Relaxed structures from a DFT study of Mo on Si's site at the Si core of the basal 90° Shockley partial in SiC (P63mc)

They can include metastable forms and reference structures, such as a clean host or a free molecule. Learned potentials proposed many of the starting structures, and made any amorphous part.

The defect in the perfect supercell (C448MoSi447, net moment 2 μB), relaxed in r2SCAN:
896
Lattice="18.6574 -20.1532 -1.5388 18.6574 20.1532 1.5388 0 0 12.3107" pbc="T T T"
Si 17.763 -17.62 0.007
C 17.763 -15.725 0.008
Si 15.988 -15.11 0.002
Si 21.327 -15.11 0.001
C 15.99 -13.223 0
C 21.325 -13.223 0.002
Si 14.214 -12.594 0
Si 19.546 -12.594 0
Si 24.877 -12.596 0
C 14.214 -10.7 0
C 19.546 -10.7 0
C 24.877 -10.701 0
Si 10.662 -10.078 0
Si 15.992 -10.077 0
Si 21.323 -10.077 0
Si 26.653 -10.078 0
C 10.662 -8.189 0
C 15.992 -8.188 0
C 21.323 -8.188 0
C 26.653 -8.189 0
Si 7.11 -7.559 0
Si 12.439 -7.558 0
Si 17.769 -7.557 0
Si 23.099 -7.558 0
Si 28.429 -7.559 0
C 7.111 -5.665 0
C 12.44 -5.663 0
C 17.77 -5.663 0
C 23.099 -5.663 0
C 28.428 -5.664 0
Si 5.335 -5.042 0
Si 10.664 -5.04 0
Si 15.993 -5.039 0
Si 21.322 -5.039 0
Si 26.652 -5.04 0
Si 31.981 -5.041 0
C 5.336 -3.153 0
C 10.665 -3.151 0
C 15.993 -3.151 0
C 21.322 -3.151 0
C 26.651 -3.151 0
C 31.979 -3.151 0
Si 3.559 -2.525 0
Si 8.889 -2.52 0
Si 14.217 -2.52 0
Si 19.546 -2.52 0
Si 24.874 -2.52 0
Si 30.201 -2.52 0
C 35.366 -0.677 0
C 3.561 -0.627 0
C 8.89 -0.625 0
C 14.217 -0.625 0
C 19.546 -0.625 0
C 24.873 -0.625 0
C 30.196 -0.626 0
Si 5.34 -0.002 0
Si 10.666 -0.001 0
Si 15.994 -0.001 0
Si 21.322 -0.001 0
Si 26.649 -0.001 0
Si 31.971 -0.002 0
C 18.656 -18.262 1.543
Si 20.435 -17.633 1.539
C 15.1 -15.737 1.541
C 20.434 -15.738 1.538
Si 18.657 -15.11 1.541
C 13.325 -13.226 1.539
C 18.658 -13.222 1.54
C 23.989 -13.226 1.539
Si 16.88 -12.594 1.539
Si 22.212 -12.594 1.54
C 11.55 -10.701 1.539
C 16.881 -10.7 1.539
C 22.212 -10.7 1.539
Si 13.327 -10.077 1.539
Si 18.658 -10.077 1.539
Si 23.988 -10.077 1.539
C 7.997 -8.19 1.539
C 13.327 -8.189 1.539
C 18.658 -8.188 1.539
C 23.988 -8.189 1.539
C 29.318 -8.19 1.539
Si 9.774 -7.559 1.539
Si 15.104 -7.558 1.539
Si 20.434 -7.557 1.539
Si 25.764 -7.558 1.539
C 9.776 -5.664 1.539
C 15.105 -5.663 1.539
C 20.434 -5.663 1.539
C 25.764 -5.664 1.539
C 31.093 -5.665 1.539
Si 7.999 -5.041 1.539
Si 13.329 -5.04 1.539
Si 18.658 -5.039 1.539
Si 23.987 -5.039 1.539
Si 29.316 -5.04 1.539
C 8.001 -3.152 1.539
C 13.329 -3.151 1.539
C 18.658 -3.151 1.539
C 23.986 -3.151 1.539
C 29.315 -3.151 1.539
Si 6.225 -2.521 1.539
Si 11.553 -2.52 1.539
Si 16.881 -2.52 1.539
Si 22.21 -2.52 1.539
Si 27.538 -2.52 1.539
Si 32.861 -2.522 1.544
C 6.228 -0.626 1.54
C 11.554 -0.625 1.539
C 16.881 -0.625 1.539
C 22.209 -0.625 1.539
C 27.536 -0.625 1.539
Si 8.003 -0.001 1.539
Si 13.33 -0.001 1.539
Si 18.658 -0.001 1.539
Si 23.985 -0.001 1.539
Si 29.311 -0.001 1.54
C 2.673 1.89 1.541
C 8.001 1.888 1.539
C 13.329 1.887 1.539
C 18.658 1.888 1.539
C 23.986 1.888 1.539
C 29.315 1.887 1.539
C 34.642 1.89 1.542
Si 4.449 2.522 1.541
Si 9.777 2.519 1.539
Si 15.105 2.519 1.539
Si 20.434 2.519 1.539
Si 25.763 2.519 1.539
Si 31.092 2.519 1.54
C 4.446 4.416 1.54
C 9.775 4.413 1.539
C 15.105 4.413 1.539
C 20.434 4.413 1.539
C 25.764 4.413 1.539
C 31.094 4.414 1.539
Si 7.998 5.037 1.539
Si 13.328 5.037 1.539
Si 18.658 5.037 1.539
Si 23.987 5.037 1.539
Si 29.317 5.037 1.539
C 7.997 6.926 1.539
C 13.327 6.926 1.539
C 18.657 6.926 1.539
C 23.988 6.926 1.539
C 29.318 6.926 1.539
Si 11.55 7.556 1.539
Si 16.881 7.556 1.539
Si 22.211 7.556 1.539
Si 27.541 7.557 1.539
C 11.55 9.451 1.539
C 16.881 9.451 1.539
C 22.212 9.451 1.539
C 27.542 9.451 1.539
Si 13.326 10.074 1.539
Si 18.657 10.075 1.539
Si 23.989 10.073 1.539
C 13.325 11.962 1.539
C 18.657 11.964 1.539
C 23.99 11.961 1.539
Si 15.102 12.593 1.539
Si 20.433 12.596 1.539
C 15.1 14.486 1.539
C 20.433 14.494 1.539
Si 18.657 15.126 1.539
C 18.657 17.046 1.539
Si 16.836 17.613 1.539
Mo 18.655 20.063 1.538
C 32.838 -0.627 1.554
Si 2.704 0.002 1.561
Si 34.607 0.002 1.558
C 0.975 -0.677 1.681
Si 17.766 -17.63 3.08
C 17.767 -15.736 3.079
Si 15.99 -15.114 3.078
Si 21.323 -15.115 3.077
C 15.991 -13.225 3.078
C 21.324 -13.226 3.078
Si 14.214 -12.595 3.078
Si 19.547 -12.594 3.078
Si 24.878 -12.596 3.078
C 14.215 -10.701 3.078
C 19.547 -10.699 3.078
C 24.877 -10.701 3.078
Si 10.662 -10.078 3.078
Si 15.992 -10.077 3.078
Si 21.323 -10.076 3.078
Si 26.653 -10.078 3.078
C 10.662 -8.189 3.078
C 15.992 -8.188 3.078
C 21.323 -8.188 3.078
C 26.653 -8.19 3.078
Si 7.11 -7.559 3.078
Si 12.439 -7.558 3.078
Si 17.769 -7.557 3.078
Si 23.099 -7.558 3.078
Si 28.429 -7.559 3.078
C 7.111 -5.665 3.078
C 12.44 -5.663 3.078
C 17.77 -5.663 3.078
C 23.099 -5.663 3.078
C 28.428 -5.664 3.078
Si 5.335 -5.042 3.078
Si 10.664 -5.04 3.078
Si 15.993 -5.039 3.078
Si 21.322 -5.039 3.078
Si 26.651 -5.04 3.078
Si 31.98 -5.042 3.079
C 5.339 -3.154 3.079
C 10.665 -3.151 3.078
C 15.994 -3.151 3.078
C 21.322 -3.151 3.078
C 26.65 -3.151 3.078
C 31.976 -3.154 3.081
Si 3.565 -2.522 3.081
Si 8.889 -2.52 3.078
Si 14.217 -2.52 3.078
Si 19.546 -2.52 3.078
Si 24.874 -2.52 3.078
Si 30.2 -2.521 3.08
C 3.586 -0.627 3.094
C 8.891 -0.625 3.078
C 14.218 -0.625 3.078
C 19.545 -0.625 3.078
C 24.873 -0.625 3.078
C 30.192 -0.626 3.083
C 35.535 -0.627 3.078
Si 0.002 0.003 3.114
Si 5.351 0 3.085
Si 10.666 -0.001 3.078
Si 15.994 -0.001 3.078
Si 21.321 -0.001 3.078
Si 26.649 -0.001 3.078
Si 31.964 0 3.087
C 5.338 1.889 3.079
C 10.665 1.887 3.078
C 15.994 1.887 3.078
C 21.322 1.888 3.078
C 26.65 1.888 3.078
C 31.977 1.889 3.081
Si 7.113 2.52 3.079
Si 12.441 2.519 3.078
Si 17.77 2.519 3.078
Si 23.098 2.519 3.078
Si 28.427 2.519 3.078
Si 33.754 2.522 3.08
C 7.111 4.414 3.078
C 12.44 4.413 3.078
C 17.77 4.413 3.078
C 23.099 4.413 3.078
C 28.428 4.414 3.078
Si 5.334 5.038 3.079
Si 10.663 5.037 3.078
Si 15.993 5.037 3.078
Si 21.322 5.037 3.078
Si 26.652 5.037 3.078
Si 31.981 5.039 3.079
C 10.662 6.926 3.078
C 15.992 6.926 3.078
C 21.323 6.926 3.078
C 26.653 6.926 3.078
Si 8.885 7.557 3.078
Si 14.216 7.556 3.078
Si 19.546 7.557 3.078
Si 24.876 7.556 3.078
Si 30.206 7.557 3.078
C 8.884 9.451 3.078
C 14.215 9.451 3.078
C 19.546 9.451 3.078
C 24.877 9.451 3.078
Si 10.661 10.075 3.078
Si 15.992 10.075 3.078
Si 21.323 10.075 3.077
Si 26.654 10.075 3.078
C 15.992 11.964 3.078
C 21.323 11.964 3.077
Si 12.437 12.594 3.078
Si 17.769 12.596 3.076
Si 23.103 12.592 3.078
C 17.768 14.494 3.076
C 23.105 14.484 3.078
Si 15.985 15.105 3.082
Si 21.33 15.106 3.079
C 15.98 16.988 3.088
C 21.338 16.988 3.081
Si 19.568 17.613 3.113
C 18.655 -18.263 4.617
Si 20.435 -17.635 4.617
C 15.101 -15.739 4.617
C 20.434 -15.739 4.617
Si 18.657 -15.114 4.617
C 13.326 -13.226 4.617
C 18.658 -13.225 4.617
C 23.989 -13.227 4.617
Si 16.881 -12.595 4.617
Si 22.212 -12.596 4.617
C 11.55 -10.701 4.617
C 16.881 -10.7 4.617
C 22.212 -10.701 4.617
Si 13.327 -10.077 4.617
Si 18.658 -10.076 4.617
Si 23.988 -10.078 4.617
C 7.997 -8.19 4.617
C 13.328 -8.189 4.617
C 18.657 -8.188 4.617
C 23.988 -8.189 4.617
C 29.317 -8.19 4.617
Si 9.774 -7.559 4.617
Si 15.104 -7.558 4.617
Si 20.434 -7.557 4.617
Si 25.764 -7.558 4.617
C 9.776 -5.664 4.617
C 15.105 -5.663 4.617
C 20.434 -5.663 4.617
C 25.763 -5.664 4.617
C 31.092 -5.666 4.617
Si 8 -5.041 4.617
Si 13.329 -5.04 4.617
Si 18.658 -5.039 4.617
Si 23.987 -5.04 4.617
Si 29.315 -5.041 4.617
C 8.002 -3.152 4.617
C 13.33 -3.151 4.617
C 18.658 -3.151 4.617
C 23.986 -3.151 4.616
C 29.313 -3.152 4.618
Si 6.227 -2.521 4.618
Si 11.554 -2.52 4.617
Si 16.881 -2.52 4.617
Si 22.21 -2.52 4.616
Si 27.537 -2.52 4.617
Si 32.868 -2.521 4.617
C 0.892 -0.627 4.639
C 6.235 -0.626 4.621
C 11.555 -0.625 4.616
C 16.881 -0.625 4.617
C 22.209 -0.625 4.616
C 27.534 -0.625 4.618
C 32.866 -0.626 4.618
Si 2.672 -0.003 4.62
Si 8.007 -0.001 4.619
Si 13.33 -0.001 4.616
Si 18.658 -0.001 4.617
Si 23.985 -0.001 4.616
Si 29.309 -0.001 4.619
Si 34.643 -0.001 4.619
C 2.668 1.887 4.617
C 8.002 1.888 4.617
C 13.33 1.887 4.616
C 18.658 1.888 4.617
C 23.986 1.888 4.616
C 29.313 1.888 4.618
C 34.646 1.888 4.617
Si 4.446 2.518 4.617
Si 9.778 2.519 4.617
Si 15.106 2.519 4.617
Si 20.434 2.519 4.617
Si 25.762 2.519 4.617
Si 31.09 2.52 4.618
C 4.444 4.413 4.617
C 9.776 4.413 4.617
C 15.105 4.413 4.617
C 20.434 4.413 4.617
C 25.763 4.414 4.617
C 31.092 4.415 4.617
Si 7.999 5.037 4.617
Si 13.328 5.037 4.617
Si 18.658 5.037 4.617
Si 23.987 5.037 4.617
Si 29.316 5.038 4.617
C 7.997 6.926 4.617
C 13.327 6.925 4.617
C 18.658 6.925 4.616
C 23.988 6.926 4.617
C 29.317 6.926 4.617
Si 11.55 7.556 4.617
Si 16.881 7.556 4.617
Si 22.211 7.557 4.616
Si 27.541 7.557 4.617
C 11.55 9.451 4.617
C 16.881 9.451 4.617
C 22.211 9.451 4.616
C 27.542 9.451 4.617
Si 13.326 10.074 4.617
Si 18.657 10.075 4.616
Si 23.989 10.074 4.617
C 13.325 11.962 4.617
C 18.657 11.964 4.616
C 23.99 11.962 4.617
Si 15.102 12.591 4.618
Si 20.435 12.593 4.617
C 15.099 14.484 4.62
C 20.435 14.487 4.617
Si 18.655 15.105 4.622
C 18.653 16.987 4.628
Si 16.878 17.628 4.618
Si 17.766 -17.63 6.153
C 17.767 -15.736 6.154
Si 15.99 -15.114 6.155
Si 21.323 -15.115 6.156
C 15.991 -13.225 6.155
C 21.324 -13.226 6.155
Si 14.214 -12.595 6.156
Si 19.547 -12.594 6.155
Si 24.878 -12.596 6.155
C 14.215 -10.701 6.156
C 19.547 -10.699 6.155
C 24.877 -10.701 6.155
Si 10.662 -10.078 6.155
Si 15.992 -10.077 6.155
Si 21.323 -10.076 6.155
Si 26.653 -10.078 6.155
C 10.663 -8.189 6.155
C 15.992 -8.188 6.155
C 21.323 -8.188 6.155
C 26.652 -8.19 6.155
Si 7.109 -7.559 6.155
Si 12.439 -7.558 6.155
Si 17.769 -7.557 6.156
Si 23.099 -7.558 6.155
Si 28.429 -7.559 6.155
C 7.11 -5.664 6.155
C 12.441 -5.664 6.155
C 17.77 -5.663 6.155
C 23.099 -5.663 6.155
C 28.427 -5.665 6.155
Si 5.333 -5.04 6.155
Si 10.665 -5.04 6.155
Si 15.993 -5.039 6.155
Si 21.322 -5.039 6.155
Si 26.651 -5.04 6.155
Si 31.98 -5.042 6.155
C 5.335 -3.151 6.155
C 10.666 -3.152 6.155
C 15.994 -3.151 6.155
C 21.322 -3.151 6.155
C 26.649 -3.152 6.155
C 31.979 -3.153 6.155
Si 3.559 -2.52 6.155
Si 8.891 -2.52 6.155
Si 14.217 -2.52 6.156
Si 19.546 -2.52 6.155
Si 24.873 -2.52 6.155
Si 30.202 -2.521 6.155
C 3.563 -0.626 6.155
C 8.896 -0.626 6.155
C 14.218 -0.625 6.155
C 19.545 -0.625 6.155
C 24.871 -0.625 6.155
C 30.201 -0.625 6.155
C 35.535 -0.626 6.155
Si -0.002 0.001 6.155
Si 5.34 -0.002 6.155
Si 10.669 -0.001 6.155
Si 15.994 -0.001 6.155
Si 21.321 -0.001 6.155
Si 26.646 -0.001 6.155
Si 31.977 -0.001 6.155
C 5.335 1.887 6.155
C 10.666 1.888 6.155
C 15.994 1.887 6.155
C 21.322 1.888 6.155
C 26.649 1.888 6.155
C 31.98 1.888 6.155
Si 7.112 2.519 6.155
Si 12.442 2.519 6.155
Si 17.77 2.519 6.155
Si 23.098 2.519 6.155
Si 28.425 2.52 6.155
Si 33.757 2.52 6.155
C 7.11 4.414 6.155
C 12.441 4.413 6.155
C 17.77 4.413 6.155
C 23.099 4.413 6.155
C 28.427 4.414 6.155
Si 5.332 5.037 6.155
Si 10.664 5.037 6.155
Si 15.993 5.037 6.155
Si 21.323 5.037 6.155
Si 26.651 5.037 6.155
Si 31.982 5.038 6.155
C 10.662 6.926 6.155
C 15.993 6.925 6.155
C 21.323 6.926 6.155
C 26.652 6.926 6.155
Si 8.886 7.557 6.155
Si 14.215 7.556 6.155
Si 19.546 7.556 6.155
Si 24.876 7.557 6.155
Si 30.206 7.557 6.155
C 14.215 9.45 6.155
C 8.884 9.451 6.155
C 19.546 9.451 6.155
C 24.877 9.451 6.156
Si 10.661 10.074 6.155
Si 15.992 10.073 6.156
Si 21.323 10.074 6.155
Si 26.654 10.075 6.156
C 15.991 11.96 6.156
C 21.324 11.963 6.156
Si 12.436 12.593 6.156
Si 17.767 12.59 6.157
Si 23.101 12.594 6.155
C 17.765 14.483 6.158
C 23.101 14.489 6.155
Si 15.989 15.11 6.157
Si 21.324 15.113 6.156
C 15.988 17 6.156
C 21.325 17.002 6.156
Si 19.546 17.631 6.161
C 18.656 -18.262 7.69
Si 20.435 -17.633 7.694
C 15.1 -15.737 7.693
C 20.434 -15.738 7.695
Si 18.656 -15.11 7.692
C 13.325 -13.226 7.694
C 18.658 -13.222 7.693
C 23.989 -13.226 7.694
Si 16.88 -12.594 7.694
Si 22.212 -12.594 7.693
C 11.55 -10.701 7.694
C 16.881 -10.7 7.694
C 22.212 -10.7 7.694
Si 13.327 -10.077 7.694
Si 18.658 -10.077 7.694
Si 23.988 -10.077 7.694
C 7.997 -8.19 7.694
C 13.327 -8.189 7.694
C 18.658 -8.188 7.694
C 23.988 -8.189 7.694
C 29.317 -8.19 7.694
Si 9.775 -7.559 7.694
Si 15.104 -7.558 7.694
Si 20.434 -7.557 7.694
Si 25.764 -7.558 7.694
C 9.776 -5.664 7.694
C 15.105 -5.663 7.694
C 20.434 -5.663 7.694
C 25.763 -5.664 7.694
C 31.092 -5.666 7.693
Si 8 -5.041 7.694
Si 13.329 -5.04 7.694
Si 18.658 -5.039 7.694
Si 23.987 -5.04 7.694
Si 29.315 -5.041 7.694
C 8.002 -3.152 7.694
C 13.33 -3.151 7.694
C 18.658 -3.151 7.694
C 23.986 -3.151 7.694
C 29.313 -3.152 7.693
Si 6.227 -2.521 7.693
Si 11.554 -2.52 7.694
Si 16.881 -2.52 7.694
Si 22.21 -2.52 7.694
Si 27.537 -2.52 7.693
Si 32.868 -2.521 7.693
C 0.892 -0.627 7.672
C 6.235 -0.626 7.69
C 11.555 -0.625 7.695
C 16.881 -0.625 7.694
C 22.209 -0.625 7.694
C 27.534 -0.625 7.693
C 32.866 -0.626 7.693
Si 2.672 -0.003 7.69
Si 8.007 -0.001 7.692
Si 13.33 -0.001 7.695
Si 18.658 -0.001 7.694
Si 23.985 -0.001 7.694
Si 29.309 -0.001 7.692
Si 34.643 -0.001 7.692
C 2.668 1.887 7.694
C 8.002 1.888 7.694
C 13.33 1.887 7.694
C 18.658 1.888 7.694
C 23.986 1.888 7.694
C 29.313 1.888 7.693
C 34.646 1.888 7.694
Si 4.446 2.518 7.694
Si 9.778 2.519 7.694
Si 15.106 2.519 7.694
Si 20.434 2.519 7.694
Si 25.762 2.519 7.694
Si 31.09 2.52 7.693
C 4.444 4.413 7.694
C 9.776 4.413 7.694
C 15.105 4.413 7.694
C 20.434 4.413 7.694
C 25.763 4.413 7.694
C 31.092 4.415 7.694
Si 7.999 5.037 7.694
Si 13.328 5.037 7.694
Si 18.658 5.037 7.694
Si 23.987 5.037 7.694
Si 29.316 5.038 7.694
C 7.997 6.926 7.694
C 13.327 6.925 7.694
C 18.658 6.925 7.694
C 23.988 6.926 7.694
C 29.317 6.926 7.694
Si 11.55 7.556 7.694
Si 16.881 7.556 7.694
Si 22.211 7.556 7.694
Si 27.541 7.557 7.694
C 16.881 9.449 7.694
C 11.55 9.451 7.694
C 22.212 9.451 7.694
C 27.542 9.451 7.694
Si 13.326 10.074 7.694
Si 18.658 10.073 7.694
Si 23.988 10.075 7.694
C 13.325 11.962 7.694
C 18.658 11.961 7.694
C 23.989 11.963 7.694
Si 15.102 12.592 7.694
Si 20.434 12.593 7.694
C 15.1 14.487 7.694
C 20.434 14.489 7.694
Si 18.655 15.109 7.694
C 18.655 16.997 7.694
Si 16.878 17.631 7.694
Si 17.763 -17.62 9.226
C 17.763 -15.725 9.225
Si 15.988 -15.11 9.231
Si 21.327 -15.11 9.232
C 15.99 -13.223 9.233
C 21.325 -13.223 9.231
Si 14.214 -12.594 9.233
Si 19.546 -12.594 9.233
Si 24.877 -12.596 9.233
C 14.214 -10.7 9.233
C 19.546 -10.7 9.233
C 24.877 -10.701 9.233
Si 10.662 -10.078 9.233
Si 15.992 -10.077 9.233
Si 21.323 -10.077 9.233
Si 26.653 -10.078 9.233
C 10.662 -8.189 9.233
C 15.992 -8.188 9.233
C 21.323 -8.188 9.233
C 26.653 -8.19 9.233
Si 7.11 -7.559 9.233
Si 12.439 -7.558 9.233
Si 17.769 -7.558 9.233
Si 23.099 -7.558 9.233
Si 28.429 -7.559 9.233
C 7.111 -5.665 9.233
C 12.44 -5.663 9.233
C 17.77 -5.663 9.233
C 23.099 -5.663 9.233
C 28.428 -5.664 9.233
Si 5.335 -5.042 9.232
Si 10.664 -5.04 9.233
Si 15.993 -5.039 9.233
Si 21.322 -5.039 9.233
Si 26.651 -5.04 9.233
Si 31.98 -5.042 9.231
C 5.339 -3.154 9.231
C 10.665 -3.151 9.233
C 15.994 -3.151 9.233
C 21.322 -3.151 9.233
C 26.65 -3.151 9.233
C 31.976 -3.154 9.23
Si 3.565 -2.522 9.229
Si 8.889 -2.52 9.233
Si 14.217 -2.52 9.233
Si 19.546 -2.52 9.233
Si 24.874 -2.52 9.233
Si 30.2 -2.521 9.231
C 3.586 -0.627 9.216
C 8.891 -0.625 9.233
C 14.218 -0.625 9.233
C 19.545 -0.625 9.233
C 24.873 -0.625 9.233
C 30.192 -0.626 9.228
C 35.535 -0.627 9.232
Si 0.002 0.003 9.196
Si 5.351 0 9.226
Si 10.666 -0.001 9.233
Si 15.994 -0.001 9.233
Si 21.321 -0.001 9.233
Si 26.649 -0.001 9.233
Si 31.964 0 9.224
C 5.338 1.889 9.232
C 10.665 1.887 9.233
C 15.994 1.887 9.233
C 21.322 1.888 9.233
C 26.65 1.888 9.233
C 31.977 1.889 9.23
Si 7.114 2.52 9.232
Si 12.441 2.519 9.233
Si 17.77 2.519 9.233
Si 23.098 2.519 9.233
Si 28.427 2.519 9.233
Si 33.754 2.522 9.23
C 7.111 4.414 9.233
C 12.44 4.413 9.233
C 17.77 4.413 9.233
C 23.099 4.413 9.233
C 28.428 4.414 9.233
Si 5.334 5.038 9.232
Si 10.663 5.037 9.233
Si 15.993 5.037 9.233
Si 21.323 5.037 9.233
Si 26.652 5.037 9.233
Si 31.981 5.039 9.232
C 10.662 6.925 9.233
C 15.992 6.925 9.233
C 21.323 6.926 9.233
C 26.653 6.926 9.233
Si 8.885 7.557 9.233
Si 14.215 7.556 9.233
Si 19.546 7.556 9.233
Si 24.876 7.556 9.233
Si 30.206 7.557 9.233
C 14.215 9.45 9.233
C 8.884 9.451 9.233
C 19.546 9.451 9.233
C 24.877 9.451 9.233
Si 10.661 10.074 9.233
Si 15.992 10.073 9.233
Si 21.323 10.074 9.233
Si 26.654 10.075 9.233
C 15.991 11.96 9.232
C 21.324 11.963 9.233
Si 12.436 12.593 9.233
Si 17.767 12.59 9.232
Si 23.101 12.594 9.233
C 17.765 14.483 9.231
C 23.101 14.489 9.233
Si 15.989 15.11 9.232
Si 21.324 15.113 9.233
C 15.988 17 9.232
C 21.325 17.002 9.232
Si 19.546 17.631 9.227
C 0.975 -0.677 10.629
Si 2.705 0.002 10.749
C 18.657 -18.174 10.772
Si 20.444 -17.62 10.772
C 15.103 -15.738 10.772
C 20.444 -15.725 10.772
Si 18.657 -15.117 10.772
C 13.325 -13.226 10.772
C 18.658 -13.226 10.772
C 23.989 -13.226 10.772
Si 16.88 -12.594 10.772
Si 22.212 -12.594 10.772
C 11.55 -10.701 10.772
C 16.881 -10.7 10.772
C 22.212 -10.7 10.772
Si 13.326 -10.077 10.772
Si 18.658 -10.077 10.772
Si 23.988 -10.077 10.772
C 7.998 -8.19 10.772
C 13.327 -8.188 10.772
C 18.658 -8.188 10.772
C 23.988 -8.189 10.772
C 29.318 -8.19 10.772
Si 9.774 -7.559 10.772
Si 15.104 -7.558 10.772
Si 20.434 -7.557 10.772
Si 25.764 -7.558 10.772
C 9.776 -5.664 10.772
C 15.105 -5.663 10.772
C 20.434 -5.663 10.772
C 25.764 -5.664 10.772
C 31.093 -5.665 10.772
Si 7.999 -5.041 10.772
Si 13.329 -5.04 10.772
Si 18.658 -5.039 10.772
Si 23.987 -5.04 10.772
Si 29.316 -5.04 10.772
C 8.001 -3.152 10.772
C 13.329 -3.151 10.772
C 18.658 -3.151 10.772
C 23.986 -3.151 10.772
C 29.315 -3.151 10.771
Si 6.225 -2.521 10.771
Si 11.553 -2.52 10.772
Si 16.881 -2.52 10.772
Si 22.21 -2.52 10.772
Si 27.538 -2.52 10.772
Si 32.861 -2.522 10.767
C 6.228 -0.626 10.771
C 11.554 -0.625 10.772
C 16.881 -0.625 10.772
C 22.209 -0.625 10.772
C 27.536 -0.625 10.771
C 32.838 -0.627 10.757
Si 8.003 -0.001 10.772
Si 13.33 -0.001 10.772
Si 18.658 -0.001 10.772
Si 23.985 -0.001 10.772
Si 29.311 -0.001 10.771
Si 34.607 0.002 10.753
C 2.673 1.89 10.77
C 8.001 1.888 10.772
C 13.329 1.887 10.772
C 18.658 1.888 10.772
C 23.986 1.888 10.772
C 29.315 1.887 10.772
C 34.642 1.89 10.769
Si 4.449 2.522 10.77
Si 9.777 2.519 10.772
Si 15.105 2.518 10.772
Si 20.434 2.519 10.772
Si 25.763 2.519 10.772
Si 31.092 2.519 10.771
C 4.446 4.416 10.771
C 9.775 4.413 10.772
C 15.105 4.413 10.772
C 20.434 4.413 10.772
C 25.764 4.413 10.772
C 31.094 4.414 10.772
Si 7.998 5.037 10.772
Si 13.328 5.037 10.772
Si 18.658 5.037 10.772
Si 23.987 5.037 10.772
Si 29.317 5.037 10.772
C 7.997 6.926 10.772
C 13.327 6.925 10.772
C 18.658 6.925 10.772
C 23.988 6.926 10.772
C 29.318 6.926 10.772
Si 11.55 7.556 10.772
Si 16.881 7.556 10.772
Si 22.211 7.557 10.772
Si 27.541 7.557 10.772
C 11.549 9.45 10.772
C 16.881 9.451 10.772
C 22.211 9.451 10.772
C 27.542 9.451 10.772
Si 13.326 10.074 10.772
Si 18.657 10.075 10.772
Si 23.989 10.074 10.771
C 13.325 11.962 10.772
C 18.657 11.964 10.772
C 23.99 11.962 10.771
Si 15.101 12.591 10.77
Si 20.435 12.593 10.771
C 15.099 14.484 10.769
C 20.435 14.487 10.771
Si 18.655 15.105 10.766
C 18.653 16.987 10.76
Si 16.878 17.628 10.771
C 5.336 1.888 12.311
C 10.665 1.887 12.311
C 15.993 1.887 12.311
C 21.322 1.888 12.311
C 26.651 1.887 12.311
C 31.98 1.887 12.311
Si 7.112 2.519 12.311
Si 12.441 2.519 12.311
Si 17.77 2.519 12.311
Si 23.098 2.519 12.311
Si 28.427 2.518 12.311
Si 33.757 2.52 12.311
C 7.111 4.414 12.311
C 12.44 4.413 12.311
C 17.77 4.413 12.311
C 23.099 4.413 12.311
C 28.429 4.413 12.311
Si 5.334 5.039 12.311
Si 10.663 5.037 12.311
Si 15.993 5.037 12.311
Si 21.323 5.037 12.311
Si 26.652 5.037 12.311
Si 31.983 5.038 12.311
C 10.662 6.925 12.311
C 15.992 6.925 12.311
C 21.323 6.926 12.311
C 26.653 6.926 12.311
Si 8.885 7.557 12.311
Si 14.216 7.556 12.311
Si 19.546 7.557 12.311
Si 24.876 7.556 12.311
Si 30.206 7.557 12.311
C 8.884 9.451 12.311
C 14.215 9.451 12.311
C 19.546 9.451 12.311
C 24.877 9.451 12.31
Si 10.661 10.075 12.311
Si 15.992 10.075 12.311
Si 21.323 10.075 12.311
Si 26.654 10.075 12.311
C 15.992 11.964 12.31
C 21.323 11.964 12.311
Si 12.437 12.594 12.311
Si 17.769 12.596 12.312
Si 23.103 12.592 12.311
C 17.768 14.494 12.312
C 23.105 14.484 12.311
Si 15.985 15.105 12.306
Si 21.33 15.105 12.309
C 15.979 16.988 12.301
C 21.338 16.988 12.307
Si 19.568 17.612 12.275
